Relaxed structures from a DFT study of these cases:
- solid CH3BCl5NSi (SMILES CN(B(Cl)Cl)[Si](Cl)(Cl)Cl); molecular crystal, 2 formula units per primitive cell
- gaseous CH3BCl5NSi (SMILES CN(B(Cl)Cl)[Si](Cl)(Cl)Cl); 2 formula units per primitive cell

They can include metastable forms, forms that only their symmetry keeps from distorting, and reference structures, such as a clean host or a free molecule. Many lattices were held, and may come from another functional.

The crystal (CH3BCl5NSi), relaxed in rev-vdW-DF2 with the lattice free:
{"group": "P2_1/m", "cell": {"a": 7.124, "b": 6.801, "c": 8.907, "beta": 94.9}, "sites": [["B", "2e", 0.4043, 0.75, 0.0638], ["C", "2e", 0.3436, 0.25, 0.7246], ["Cl", "2e", 0.1681, 0.75, 0.9849], ["Cl", "2e", 0.3983, 0.75, 0.5653], ["Cl", "2e", 0.4171, 0.25, 0.0632], ["Cl", "4f", 0.1136, 0.5051, 0.3235], ["H", "2e", 0.3254, 0.25, 0.6011], ["H", "4f", 0.2751, 0.1184, 0.7662], ["N", "2e", 0.4528, 0.75, 0.2211], ["Si", "2e", 0.2796, 0.75, 0.3476]]}

A free molecule (1 B, 1 C, 5 Cl, 3 H, 1 N and 1 Si atoms), relaxed in rev-vdW-DF2:
12
pbc="F F F"
H -0.46 0.547 1.938
H -0.175 -1.21 1.852
H 1.206 -0.08 1.861
Cl 0.932 -1.119 -2.473
Cl 1.891 -2.313 0.124
Cl -1.799 2.195 0.58
Cl -2.281 0.171 -1.957
Cl 0.3 2.282 -1.94
B 0.91 -1.106 -0.71
N 0.137 -0.168 0.02
C 0.177 -0.229 1.506
Si -0.837 1.029 -0.8

A free molecule (1 B, 1 C, 5 Cl, 3 H, 1 N and 1 Si atoms), relaxed in rev-vdW-DF2:
12
pbc="F F F"
H -1.921 -0.78 0.368
H -1.874 0.939 0.843
H -1.848 0.489 -0.884
Cl -0.11 2.139 2.163
Cl 2.46 0.97 1.128
Cl 1.884 -2.332 0.125
Cl 2.021 0.044 -2.217
Cl -0.597 -1.93 -1.992
B 0.695 1.012 1.067
N -0.02 0.175 0.177
C -1.504 0.205 0.12
Si 0.812 -0.93 -0.896
